Relaxed structures from a DFT study of interstitial H in amorphous In-Ga-Zn oxide (In:Ga:Zn = 3:1:1)

They can include metastable forms and reference structures, such as a clean host or a free molecule. Learned potentials proposed many of the starting structures, and made any amorphous part.

A periodic cell (Ga14HIn42O98Zn14, charge +1), relaxed in r2SCAN:
169
Lattice="13.0419 0 0 0 13.0419 0 0 0 13.0419" pbc="T T T"
O 3.033 4.209 0.138
O 1.665 6.918 0.231
In 7.98 12.484 0.206
In 6.9 9.583 0.368
O 10.032 12.142 0.366
O 11.359 1.466 0.809
In 5.023 4.442 0.777
O 5.003 6.548 0.816
O 9.156 9.447 0.808
O 7.507 4.464 0.948
In 3.338 8.128 0.898
O 11.316 4.582 1.035
In 12.901 6.107 1.001
O 5.678 2.459 1.113
O 1.389 2.282 1.244
O 6.418 11.459 1.235
Ga 9.464 4.834 1.34
In 1.432 10.998 1.265
In 12.501 2.949 1.728
O 3.9 0.507 1.786
O 8.097 0.935 1.82
In 6.938 6.712 1.863
In 10.487 10.616 1.868
Ga 7.457 2.754 1.952
Zn 2.331 3.927 2.037
O 3.295 10.171 2.045
O 9.132 6.54 2.056
O 6.589 8.712 2.327
O 12.698 10.343 2.441
In 4.737 11.721 2.426
Zn 2.098 0.998 2.489
O 9.288 3.326 2.466
O 0.615 4.65 2.484
In 10.089 1.192 2.56
O 4.071 4.201 2.728
O 3.141 7.374 2.819
O 1.447 12.342 2.835
O 12.75 7.193 2.85
In 4.715 2.045 3.22
O 10.823 12.316 3.178
Zn 9.712 7.514 3.544
O 11.676 2.301 3.572
O 6.646 2.692 3.642
O 10.368 9.288 3.555
O 6.284 5.877 3.659
O 5.529 0.117 3.83
Zn 7.426 0.239 3.765
Ga 0.1 5.742 3.904
In 3.465 9.133 3.863
In 12.788 12.109 3.863
O 2.82 1.924 4.015
In 4.165 5.931 4.003
In 12.389 8.953 3.952
In 6.991 9.756 4.018
O 8.149 11.407 3.988
O 5.004 10.512 4.222
Zn 10.388 3.725 4.364
O 9.105 0.878 4.595
O 11.565 5.263 4.692
In 6.664 4.257 5.017
O 1.557 5.766 5.078
O 1.897 9.677 5.141
In 9.808 11.893 5.171
O 8.707 3.957 5.327
Zn 12.393 1.967 5.403
O 3.783 7.587 5.37
Zn 4.974 12.1 5.443
O 9.533 7.268 5.458
O 0.368 0.25 5.579
O 4.675 4.576 5.564
O 11.809 11.178 5.568
O 12.771 7.918 5.666
O 6.777 8.7 5.757
In 2.338 1.314 5.987
O 0.93 2.861 5.98
O 3.147 12.449 5.95
In 1.782 7.711 6.078
Zn 8.715 5.672 6.208
O 10.93 2.695 6.369
Ga 1.193 4.561 6.44
In 11.362 6.597 6.38
In 8.992 1.896 6.471
Zn 5.038 8.531 6.472
Ga 2.575 10.82 6.5
Zn 8.49 8.514 6.565
O 9.075 10.38 6.618
O 6.336 12.771 6.576
O 4.146 2.088 6.828
O 6.989 2.494 6.943
Ga 12.848 12.037 6.883
O 7.019 5.534 7.088
Ga 4.177 3.932 7.187
O 4.175 10.197 7.169
O 9.348 12.931 7.228
Ga 5.687 1.231 7.383
O 12.779 5.231 7.407
H 9.649 10.399 7.417
Zn 7.717 11.741 7.361
O 1.074 10.872 7.548
O 10.048 5.446 7.604
O 2.494 4.444 7.708
O 1.702 7.407 8.085
In 11.228 3.718 8.208
O 4.652 7.723 8.253
O 12.181 12.933 8.309
O 8.338 8.009 8.424
In 7.361 3.926 8.48
O 11.403 7.777 8.482
O 1.871 1.235 8.595
O 9.278 2.794 8.652
O 5.218 4.193 8.683
In 6.519 6.892 8.667
Zn 1.625 3.167 8.95
O 6.898 10.873 8.899
In 13.002 6.508 9.054
In 4.928 9.884 9.138
O 5.329 0.863 9.159
O 9.999 10.515 9.197
In 10.29 12.597 9.181
O 12.74 2.752 9.267
In 9.698 6.572 9.381
Ga 3.026 7.578 9.377
Zn 1.289 10.317 9.421
Ga 0.077 0.921 9.618
In 3.35 0.235 9.715
Ga 11.158 9.192 9.705
O 7.845 5.61 9.865
O 2.964 9.368 9.943
O 11.36 5.297 9.968
O 8.539 0.256 10.121
In 8.147 9.549 10.081
O 1.575 12.089 10.141
O 6.288 8.42 10.234
Ga 8.745 2.049 10.32
In 6.543 12.453 10.343
O 7.076 2.931 10.403
O 12.786 9.561 10.392
O 4.544 11.577 10.425
In 4.795 3.34 10.517
O 2.611 3.849 10.497
O 1.15 6.974 10.594
O 11.452 0.318 10.792
O 3.808 6.638 10.761
O 9.831 8.279 10.786
O 0.809 1.207 11.392
O 3.78 1.659 11.42
O 9.547 3.077 11.612
In 2.243 5.576 11.723
O 7.545 10.823 11.71
In 11.269 4.31 11.82
In 7.811 4.51 11.762
O 5.689 4.817 11.795
In 5.537 7.169 11.827
Zn 3.54 10.429 11.821
Ga 1.298 12.535 11.89
In 0.445 8.391 12.001
O 6.571 0.474 12.131
In 1.836 2.739 12.21
O 0.292 4.401 12.357
O 9.537 5.579 12.494
Ga 11.466 0.054 12.636
O 4.783 9.082 12.68
O 7.414 7.52 12.85
O 1.899 9.559 12.841
O 2.856 12.116 12.784
O 11.822 7.537 12.925
In 9.665 7.681 12.898
In 4.769 0.782 13.018
O 12.974 11.991 12.988

A periodic cell (Ga14HIn42O98Zn14, charge +1), relaxed in HSE06:
169
Lattice="13.0419 0 0 0 13.0419 0 0 0 13.0419" pbc="T T T"
O 3.034 4.189 0.122
O 1.681 6.883 0.23
In 7.984 12.474 0.226
In 6.943 9.572 0.378
O 10.013 12.134 0.39
O 11.342 1.442 0.837
In 5.004 4.47 0.779
O 5.025 6.555 0.82
O 9.206 9.435 0.782
O 7.541 4.441 0.928
In 3.319 8.133 0.901
O 11.316 4.559 1.013
In 12.916 6.066 0.976
O 5.686 2.503 1.12
O 1.364 2.282 1.217
Ga 9.47 4.83 1.333
In 1.411 10.994 1.261
O 6.466 11.426 1.264
O 3.942 0.494 1.721
In 12.481 2.927 1.732
O 8.103 0.949 1.827
In 6.951 6.716 1.854
In 10.49 10.609 1.877
Ga 7.484 2.769 1.962
Zn 2.326 3.899 2.035
O 9.12 6.516 2.068
O 3.278 10.193 2.064
O 6.691 8.709 2.339
Zn 2.122 0.96 2.392
In 4.749 11.71 2.381
O 9.3 3.335 2.484
O 0.601 4.617 2.478
O 12.691 10.333 2.46
In 10.088 1.18 2.583
O 4.063 4.225 2.72
O 12.793 7.152 2.816
O 3.19 7.401 2.818
O 1.372 12.365 2.8
In 4.736 2.042 3.179
O 10.809 12.3 3.191
O 10.375 9.248 3.526
O 11.666 2.298 3.575
O 6.638 2.709 3.631
O 6.291 5.876 3.643
Zn 9.665 7.496 3.565
O 5.527 0.116 3.781
Zn 7.431 0.223 3.765
O 2.836 1.918 3.916
Ga 0.097 5.711 3.892
In 12.377 8.883 3.884
In 3.459 9.15 3.87
In 12.767 12.091 3.885
In 4.189 5.944 3.997
In 6.983 9.765 4.031
O 8.146 11.403 4.043
O 5.008 10.513 4.191
Zn 10.366 3.731 4.363
O 9.103 0.884 4.614
O 11.553 5.274 4.681
In 6.666 4.267 4.995
O 1.534 5.768 5.081
O 1.926 9.668 5.173
In 9.799 11.919 5.207
O 8.685 3.964 5.345
Zn 12.394 1.986 5.41
O 3.776 7.585 5.364
Zn 4.973 12.113 5.401
O 9.522 7.266 5.48
O 0.378 0.264 5.575
O 4.697 4.581 5.56
O 12.769 7.92 5.631
O 11.786 11.249 5.607
O 6.769 8.715 5.762
In 2.356 1.311 5.86
O 0.964 2.865 5.929
O 3.142 12.444 5.904
In 1.776 7.705 6.071
Zn 8.709 5.668 6.248
O 10.922 2.701 6.381
Ga 1.19 4.557 6.438
In 11.369 6.604 6.364
In 8.986 1.903 6.491
Zn 5.022 8.535 6.48
Ga 2.585 10.831 6.512
Zn 8.485 8.537 6.572
O 9.075 10.398 6.647
O 6.324 12.769 6.554
O 4.13 2.062 6.787
Ga 12.858 12.08 6.904
O 6.986 2.471 6.974
O 7.014 5.539 7.129
Ga 4.172 3.902 7.16
O 4.171 10.202 7.2
O 9.339 12.947 7.248
Ga 5.669 1.215 7.381
O 12.783 5.24 7.401
H 9.638 10.417 7.447
Zn 7.698 11.756 7.372
O 10.075 5.469 7.604
O 1.083 10.909 7.552
O 2.497 4.42 7.689
O 1.721 7.393 8.075
In 11.213 3.735 8.208
O 4.682 7.726 8.266
O 12.179 12.95 8.34
O 8.347 8.022 8.435
In 7.329 3.92 8.49
O 11.414 7.786 8.482
O 1.852 1.232 8.694
O 9.265 2.825 8.65
O 5.192 4.127 8.672
In 6.546 6.915 8.685
Zn 1.633 3.163 8.945
O 6.899 10.877 8.92
In 13.003 6.519 9.043
O 5.31 0.796 9.139
In 4.928 9.897 9.161
O 10.006 10.526 9.221
In 10.286 12.603 9.197
O 12.726 2.784 9.257
In 9.703 6.581 9.375
Ga 3.051 7.573 9.364
Zn 1.294 10.306 9.418
Ga 0.061 0.968 9.629
Ga 11.161 9.194 9.706
In 3.349 0.227 9.757
O 7.852 5.616 9.867
O 2.977 9.351 9.942
O 11.357 5.319 9.965
O 8.529 0.278 10.103
In 8.151 9.559 10.093
O 6.295 8.429 10.246
O 1.632 12.042 10.176
Ga 8.737 2.068 10.312
O 7.068 2.946 10.412
O 12.792 9.536 10.393
In 6.546 12.451 10.352
In 4.762 3.398 10.534
O 2.599 3.856 10.507
O 4.559 11.568 10.466
O 1.145 6.955 10.588
O 11.423 0.334 10.81
O 3.817 6.633 10.762
O 9.833 8.28 10.778
O 0.797 1.194 11.403
O 3.801 1.681 11.421
O 9.55 3.102 11.59
In 2.248 5.577 11.717
O 7.559 10.816 11.724
In 11.26 4.334 11.806
In 7.814 4.519 11.756
O 5.692 4.826 11.807
In 5.53 7.199 11.84
Zn 3.521 10.438 11.847
Ga 1.249 12.51 11.887
In 0.446 8.363 11.992
O 6.601 0.458 12.141
In 1.804 2.747 12.199
O 0.28 4.406 12.337
O 9.539 5.591 12.493
Ga 11.439 0.045 12.647
O 4.775 9.081 12.711
O 7.416 7.528 12.849
O 2.765 12.069 12.823
O 11.839 7.502 12.915
In 9.688 7.678 12.88
O 1.871 9.511 12.883
In 4.837 0.892 13.007
O 12.923 11.961 12.975

A periodic cell (Ga14HIn42O98Zn14, charge +1), relaxed in r2SCAN:
169
Lattice="13.0419 0 0 0 13.0419 0 0 0 13.0419" pbc="T T T"
O 3.041 4.232 0.146
In 7.946 12.553 0.097
O 1.642 6.921 0.263
In 6.864 9.649 0.396
O 9.973 12.208 0.379
O 11.372 1.484 0.773
In 5.044 4.468 0.796
O 9.111 9.463 0.81
O 7.519 4.446 0.918
O 5.026 6.577 0.857
In 3.333 8.133 0.913
O 11.295 4.575 1.023
In 12.868 6.105 0.983
O 6.249 11.606 1.034
O 5.661 2.463 1.116
O 1.4 2.316 1.26
Ga 9.435 4.837 1.312
In 1.438 11.012 1.279
O 8.096 0.979 1.748
In 12.506 2.963 1.707
O 3.907 0.502 1.808
Ga 7.434 2.781 1.94
In 6.982 6.845 1.939
Zn 2.316 3.984 2.023
In 10.082 10.761 2.031
O 9.19 6.531 2.079
O 3.3 10.172 2.091
O 6.593 8.843 2.392
In 4.741 11.706 2.45
Zn 2.121 1.043 2.51
In 10.09 1.24 2.499
O 9.276 3.338 2.474
O 0.586 4.692 2.494
O 12.761 10.356 2.508
O 4.051 4.2 2.732
O 3.113 7.386 2.84
O 1.453 12.392 2.812
O 12.513 7.182 2.874
In 4.729 2.037 3.227
O 10.861 12.396 3.181
O 8.379 11.334 3.363
Zn 7.471 0.161 3.545
O 11.659 2.345 3.557
O 6.64 2.723 3.633
O 6.275 5.86 3.619
Zn 10.276 6.997 3.591
O 10.471 9.117 3.603
O 5.601 0.09 3.819
In 12.802 12.118 3.839
Ga 0.032 5.75 3.917
In 3.553 9.122 3.894
In 4.174 5.926 3.982
In 12.632 9.011 3.995
O 2.857 1.897 4.065
In 7.122 9.813 4.169
O 5.082 10.521 4.265
Zn 10.324 3.717 4.361
H 10.001 9.268 4.438
O 9.027 0.865 4.559
O 11.37 5.421 4.584
In 6.655 4.275 5.02
O 1.481 5.745 5.075
O 1.88 9.629 5.099
In 9.766 11.966 5.141
Zn 12.359 1.935 5.383
O 8.685 4.031 5.351
O 3.766 7.546 5.382
Zn 4.964 12.136 5.447
O 9.582 7.372 5.486
O 11.761 11.141 5.53
O 0.331 0.225 5.582
O 4.668 4.592 5.57
O 12.796 7.889 5.673
O 6.732 8.435 5.687
O 0.89 2.843 5.95
O 8.519 10.455 5.914
O 3.116 12.421 5.92
In 2.311 1.296 6.026
In 1.803 7.665 6.11
Zn 8.683 5.79 6.192
O 10.884 2.696 6.315
Ga 1.161 4.531 6.441
In 8.948 1.874 6.46
In 11.332 6.683 6.482
Zn 5.043 8.475 6.487
Ga 2.546 10.793 6.475
Zn 8.447 8.632 6.597
O 6.279 12.764 6.648
O 4.123 2.095 6.827
O 6.97 2.502 6.931
Ga 12.795 11.992 6.862
O 7.007 5.559 7.095
O 4.126 10.134 7.149
Ga 4.16 3.938 7.187
O 9.336 12.87 7.182
Zn 7.705 11.646 7.282
Ga 5.662 1.253 7.397
O 12.738 5.231 7.38
O 1.038 10.835 7.519
O 10.007 5.454 7.615
O 2.463 4.428 7.701
O 1.697 7.372 8.114
In 11.194 3.713 8.178
O 4.633 7.718 8.287
O 12.156 12.908 8.29
O 8.348 8.045 8.415
In 7.356 3.95 8.456
O 11.418 7.766 8.508
O 1.861 1.229 8.562
O 9.264 2.775 8.615
O 5.203 4.184 8.682
In 6.526 6.918 8.668
O 6.881 10.857 8.868
Zn 1.612 3.152 8.97
In 13.005 6.465 9.082
In 4.909 9.881 9.123
O 5.294 0.93 9.184
O 12.715 2.731 9.223
In 10.268 12.553 9.154
O 9.961 10.505 9.271
In 9.689 6.572 9.406
Ga 3.014 7.583 9.415
Zn 1.267 10.325 9.412
Ga 0.043 0.901 9.613
In 3.324 0.251 9.73
Ga 11.139 9.195 9.723
O 7.834 5.627 9.864
O 11.36 5.276 9.959
O 2.943 9.382 9.951
O 8.531 0.256 10.082
In 8.142 9.566 10.09
O 1.54 12.102 10.127
O 6.292 8.421 10.249
Ga 8.738 2.047 10.292
In 6.523 12.471 10.281
O 7.084 2.951 10.37
O 12.778 9.559 10.395
O 4.53 11.587 10.393
In 4.815 3.301 10.517
O 2.611 3.846 10.5
O 1.141 6.972 10.619
O 11.446 0.29 10.779
O 3.796 6.673 10.817
O 9.821 8.259 10.8
O 0.814 1.222 11.373
O 3.771 1.647 11.457
O 9.543 3.071 11.584
In 7.803 4.508 11.748
In 2.242 5.577 11.744
O 7.52 10.853 11.695
In 11.261 4.295 11.815
O 5.681 4.816 11.798
Zn 3.541 10.434 11.822
In 5.551 7.179 11.859
Ga 1.285 12.545 11.886
O 6.566 0.57 12.03
In 0.438 8.409 12.014
In 1.867 2.731 12.22
O 0.284 4.393 12.37
O 9.529 5.587 12.469
Ga 11.454 0.035 12.631
O 4.776 9.096 12.695
O 2.852 12.117 12.77
O 11.811 7.533 12.912
O 7.412 7.561 12.905
In 9.66 7.694 12.922
O 1.901 9.56 12.867
In 4.794 0.721 13.035
O 12.973 11.999 12.99

A periodic cell (Ga14HIn42O98Zn14, charge +1), relaxed in HSE06:
169
Lattice="13.0419 0 0 0 13.0419 0 0 0 13.0419" pbc="T T T"
O 3.045 4.227 0.119
In 7.936 12.542 0.102
O 1.649 6.906 0.271
In 6.893 9.628 0.401
O 9.944 12.196 0.393
O 11.36 1.451 0.806
In 5.03 4.494 0.794
O 9.136 9.443 0.808
O 7.552 4.411 0.889
O 5.044 6.582 0.856
In 3.32 8.146 0.917
O 11.295 4.549 0.998
In 12.872 6.077 0.963
O 5.658 2.501 1.111
O 6.327 11.552 1.082
O 1.378 2.338 1.224
Ga 9.441 4.824 1.305
In 1.441 11.027 1.282
In 12.486 2.939 1.713
O 3.942 0.496 1.76
O 8.101 0.984 1.755
Ga 7.456 2.784 1.935
In 6.993 6.849 1.933
Zn 2.31 3.983 2.002
O 9.176 6.501 2.091
O 3.296 10.206 2.111
In 10.01 10.768 2.052
Zn 2.142 1.04 2.423
O 6.654 8.832 2.401
In 4.768 11.701 2.412
In 10.09 1.22 2.522
O 9.287 3.334 2.485
O 0.567 4.666 2.483
O 12.842 10.335 2.565
O 4.042 4.231 2.717
O 12.532 7.141 2.847
O 3.162 7.416 2.836
O 1.36 12.457 2.754
In 4.747 2.037 3.187
O 10.85 12.364 3.187
O 8.37 11.324 3.395
Zn 7.475 0.154 3.55
O 11.649 2.336 3.562
O 6.634 2.735 3.612
O 6.286 5.858 3.604
Zn 10.22 6.976 3.618
O 10.477 9.101 3.598
O 5.595 0.094 3.78
Ga 0.016 5.718 3.904
In 12.628 8.935 3.944
In 3.548 9.143 3.901
In 12.789 12.087 3.859
O 2.875 1.907 3.983
In 4.201 5.941 3.973
In 7.117 9.805 4.18
O 5.093 10.518 4.239
Zn 10.305 3.71 4.366
H 10.037 9.267 4.442
O 9.03 0.854 4.582
O 11.356 5.425 4.583
In 6.662 4.279 4.99
O 1.447 5.744 5.076
O 1.918 9.615 5.141
In 9.764 11.971 5.175
Zn 12.358 1.943 5.392
O 8.664 4.034 5.364
O 3.761 7.535 5.373
Zn 4.963 12.139 5.411
O 9.582 7.364 5.511
O 0.342 0.231 5.577
O 4.694 4.589 5.558
O 11.741 11.202 5.572
O 12.797 7.896 5.661
O 6.728 8.455 5.702
In 2.328 1.292 5.907
O 0.915 2.84 5.916
O 8.523 10.465 5.927
O 3.113 12.415 5.883
In 1.802 7.656 6.106
Zn 8.683 5.776 6.231
O 10.873 2.695 6.326
Ga 1.153 4.525 6.437
In 8.943 1.865 6.487
In 11.344 6.69 6.48
Zn 5.025 8.474 6.49
Ga 2.558 10.802 6.493
Zn 8.45 8.643 6.6
O 6.284 12.764 6.603
O 4.109 2.064 6.792
Ga 12.805 12.029 6.885
O 6.971 2.477 6.959
O 7.006 5.563 7.136
Ga 4.157 3.904 7.154
O 4.134 10.146 7.173
O 9.331 12.88 7.21
Zn 7.69 11.654 7.287
Ga 5.651 1.229 7.387
O 12.744 5.237 7.384
O 1.05 10.87 7.527
O 10.035 5.471 7.62
O 2.469 4.403 7.672
O 1.719 7.345 8.106
In 11.18 3.724 8.178
O 4.666 7.724 8.299
O 12.153 12.923 8.32
O 8.362 8.057 8.427
In 7.323 3.94 8.465
O 11.429 7.774 8.507
O 9.251 2.801 8.614
O 1.839 1.227 8.654
O 5.177 4.123 8.666
In 6.556 6.941 8.682
O 6.882 10.858 8.883
Zn 1.617 3.152 8.957
In 13.007 6.477 9.079
In 4.912 9.889 9.14
O 5.281 0.844 9.15
O 12.699 2.76 9.216
In 10.266 12.558 9.18
O 9.969 10.516 9.305
In 9.694 6.578 9.403
Ga 3.039 7.58 9.401
Zn 1.272 10.319 9.416
Ga 0.035 0.942 9.62
Ga 11.142 9.196 9.729
In 3.325 0.243 9.757
O 7.845 5.63 9.863
O 2.956 9.367 9.942
O 11.359 5.301 9.959
O 8.523 0.275 10.083
In 8.147 9.576 10.099
O 1.592 12.066 10.162
Ga 8.725 2.065 10.285
O 6.303 8.424 10.261
In 6.521 12.464 10.287
O 7.07 2.965 10.38
O 12.78 9.543 10.401
O 4.54 11.573 10.423
In 4.766 3.387 10.535
O 2.587 3.876 10.501
O 1.129 6.974 10.621
O 11.427 0.297 10.8
O 3.801 6.668 10.814
O 9.823 8.257 10.796
O 0.801 1.217 11.385
O 3.776 1.689 11.436
O 9.547 3.097 11.56
In 7.808 4.517 11.739
In 2.238 5.598 11.742
O 7.531 10.843 11.703
In 11.251 4.321 11.8
O 5.688 4.836 11.805
Zn 3.529 10.448 11.84
In 5.544 7.203 11.868
Ga 1.249 12.533 11.887
O 6.557 0.538 12.044
In 0.436 8.402 12.019
In 1.825 2.757 12.196
O 0.273 4.415 12.345
O 9.531 5.601 12.47
Ga 11.432 0.015 12.647
O 4.769 9.094 12.718
O 2.795 12.103 12.793
O 11.822 7.52 12.914
O 7.415 7.563 12.906
In 9.675 7.693 12.907
O 1.885 9.536 12.901
In 4.806 0.829 13.014
O 12.939 11.97 12.978

A periodic cell (Ga14HIn42O98Zn14, charge +1), relaxed in r2SCAN:
169
Lattice="13.0419 0 0 0 13.0419 0 0 0 13.0419" pbc="T T T"
O 3.049 4.207 0.139
In 8.002 12.496 0.162
O 1.639 6.904 0.262
O 10.059 12.143 0.289
In 6.885 9.6 0.381
O 11.374 1.512 0.817
In 5.038 4.448 0.787
O 5.002 6.548 0.844
O 9.189 9.443 0.82
In 3.335 8.105 0.905
O 7.508 4.514 0.987
O 5.714 2.479 1.107
O 11.326 4.649 1.077
In 12.86 6.207 1.091
O 6.322 11.51 1.1
In 1.452 10.999 1.247
O 1.389 2.326 1.283
Ga 9.467 4.877 1.385
In 12.506 3.011 1.745
In 10.627 10.602 1.711
O 3.901 0.551 1.752
O 8.127 0.953 1.796
In 6.948 6.724 1.892
Ga 7.476 2.77 1.956
Zn 2.32 4.003 2.024
O 3.301 10.151 2.026
O 9.152 6.584 2.125
O 6.549 8.721 2.35
O 12.748 10.336 2.408
In 4.707 11.736 2.371
Zn 2.122 1.042 2.508
O 9.299 3.341 2.473
O 0.615 4.734 2.518
In 10.101 1.214 2.574
O 4.069 4.208 2.734
O 3.114 7.36 2.84
O 1.527 12.349 2.82
O 12.677 7.289 2.94
O 10.918 12.325 3.038
In 4.728 2.067 3.223
O 8.126 11.334 3.544
O 11.677 2.321 3.579
O 6.66 2.72 3.643
Zn 9.789 7.631 3.554
O 10.405 9.45 3.607
Zn 7.46 0.177 3.703
O 6.284 5.949 3.716
O 5.56 0.128 3.752
In 12.852 12.188 3.816
In 3.455 9.135 3.851
Ga 0.102 5.825 3.955
In 4.157 5.929 4.023
In 6.926 9.781 4.03
O 2.864 1.875 4.071
In 12.464 9.1 4.09
O 4.958 10.551 4.205
Zn 10.406 3.763 4.397
O 9.142 0.685 4.611
O 11.568 5.299 4.718
In 9.842 11.469 4.733
In 6.678 4.282 5.018
O 1.589 5.772 5.1
O 1.879 9.642 5.132
O 8.715 4.026 5.321
Zn 4.873 12.226 5.337
Zn 12.371 1.956 5.42
O 3.842 7.622 5.381
O 11.939 11.039 5.415
O 9.534 7.404 5.492
O 0.307 0.236 5.607
O 4.683 4.557 5.562
O 12.808 7.889 5.708
O 0.921 2.857 5.934
O 3.068 12.422 5.9
O 6.803 9.189 6.029
In 2.322 1.309 6.059
In 1.825 7.693 6.113
Zn 8.71 5.77 6.189
O 10.896 2.707 6.345
In 8.997 1.84 6.404
Ga 1.197 4.541 6.444
In 11.362 6.613 6.408
Zn 5.035 8.581 6.519
O 9.017 10.71 6.457
Ga 2.558 10.797 6.505
O 6.327 12.693 6.481
Zn 8.736 8.806 6.645
O 4.206 2.026 6.804
O 7.029 2.448 6.925
Ga 12.806 11.95 6.852
Zn 7.177 11.081 7.018
O 7.026 5.54 7.08
H 9.247 12.238 7.101
Ga 4.201 3.866 7.172
O 4.126 10.199 7.24
Ga 5.752 1.153 7.354
O 12.78 5.202 7.411
O 9.38 0.07 7.535
O 1.045 10.8 7.531
O 10.042 5.448 7.589
O 2.513 4.369 7.688
O 1.731 7.331 8.106
In 11.212 3.694 8.211
O 4.666 7.714 8.277
O 12.19 12.793 8.338
O 8.377 8.038 8.388
O 1.929 1.203 8.527
In 7.385 3.907 8.463
O 11.419 7.763 8.501
In 6.562 6.908 8.65
O 9.28 2.799 8.686
O 5.238 4.151 8.665
O 6.828 10.79 8.903
Zn 1.636 3.134 8.962
O 5.38 0.769 9.115
In 13.003 6.466 9.062
O 12.763 2.679 9.177
In 4.894 9.849 9.217
In 9.708 6.551 9.375
Ga 3.038 7.542 9.4
Zn 1.283 10.304 9.415
O 9.98 10.499 9.396
In 10.318 12.532 9.35
Ga 0.112 0.86 9.571
In 3.389 0.223 9.716
Ga 11.156 9.166 9.741
O 7.857 5.605 9.855
O 11.361 5.25 9.97
O 2.938 9.33 9.969
In 8.157 9.529 10.091
O 1.582 12.085 10.112
O 8.601 0.237 10.333
Ga 8.743 2.045 10.348
O 6.316 8.362 10.258
In 6.587 12.427 10.317
O 7.077 2.938 10.406
O 12.791 9.555 10.404
In 4.799 3.376 10.525
O 2.607 3.843 10.503
O 4.548 11.568 10.474
O 1.115 6.945 10.619
O 11.535 0.361 10.813
O 3.787 6.616 10.804
O 9.834 8.202 10.795
O 0.893 1.201 11.334
O 3.822 1.661 11.402
O 9.541 3.09 11.643
In 2.199 5.556 11.748
O 7.546 10.799 11.708
In 7.827 4.514 11.768
O 5.712 4.836 11.807
In 5.543 7.149 11.845
In 11.27 4.306 11.854
Zn 3.555 10.43 11.863
Ga 1.303 12.524 11.868
In 0.452 8.39 12.002
O 6.596 0.492 12.092
In 1.852 2.721 12.231
O 0.285 4.341 12.373
O 9.54 5.583 12.53
Ga 11.493 0.106 12.649
O 4.785 9.061 12.685
O 1.914 9.537 12.841
O 2.838 12.1 12.796
O 7.413 7.535 12.896
In 9.654 7.681 12.896
In 4.827 0.794 13.008
O 11.816 7.609 12.973
O 12.982 12.015 12.994
